Relaxed structures: Pnma LaYO3(100) on Pmc21 ScAlN2(010) [wurtzite (10-10)]

1 cell of LaYO3(100) on 3 of ScAlN2(010), with [001] along [10-1]; the film is strained by +2.4% and −3.6% in the plane and +0.5% along its normal. The learned potential PET-MAD placed the film on the substrate, for up to three pairs of terminations. DFT then relaxed up to 6 Å on each side of the interface, with the rest of the substrate held and the rest of the film rigid, and the same atoms of each slab alone.

The strained slab of Pnma LaYO3(100) alone (12 La, 36 O and 12 Y atoms), relaxed in r2SCAN+rVV10:
60
Lattice="3.3217 4.9339 0 -6.6435 4.9339 0 0 0 30.24" pbc="T T F"
O 1.968 5.717 6.675
O -1.102 8.022 6.685
O -1.223 4.523 7.065
La -5.805 5.008 7.33
Y 0.853 4.056 7.55
Y -2.29 6.393 7.53
La -2.382 2.653 7.664
O -3.774 8.059 7.724
O 0.341 2.101 8.675
O -3.884 5.258 8.722
O 1.022 5.091 9.409
O -1.476 6.946 9.433
O -2.005 3.274 10.118
La -4.173 7.434 10.184
Y -0.806 1.417 10.513
Y -4.112 3.862 10.525
O -2.917 9.4 10.797
La -0.808 5.168 10.882
O 0.679 2.541 11.738
O -3.553 5.694 11.706
O 1.443 5.694 12.432
O -0.981 7.464 12.388
O -1.278 4.431 13.211
La -5.782 5.166 13.283
Y 0.849 3.846 13.591
Y -2.476 6.312 13.594
La -2.489 2.525 13.897
O -3.672 8.194 13.969
O 0.258 1.997 14.75
O -3.967 5.154 14.796
O 1.013 5.16 15.44
O -1.41 6.931 15.487
O -2.011 3.259 16.266
La -4.148 7.456 16.34
Y -0.814 1.378 16.642
Y -4.135 3.845 16.644
La -0.798 5.166 16.951
O -2.938 9.364 17.024
O 0.679 2.541 17.843
O -3.553 5.694 17.811
O 1.443 5.694 18.538
O -0.981 7.464 18.493
La -5.797 5.169 19.347
O -1.257 4.465 19.399
Y 0.869 3.863 19.716
Y -2.468 6.347 19.729
La -2.515 2.496 20.045
O -3.666 8.208 20.133
O 0.181 1.996 20.789
O -3.977 5.092 20.819
O 1.08 5.265 21.517
O -1.316 7.024 21.568
O -2.101 3.145 22.464
La -4.037 7.583 22.594
Y -0.633 1.462 22.695
Y -4.125 4.056 22.675
La -0.818 5.002 22.922
O -2.889 9.45 23.158
O 0.55 3.099 23.558
O -3.005 5.711 23.576
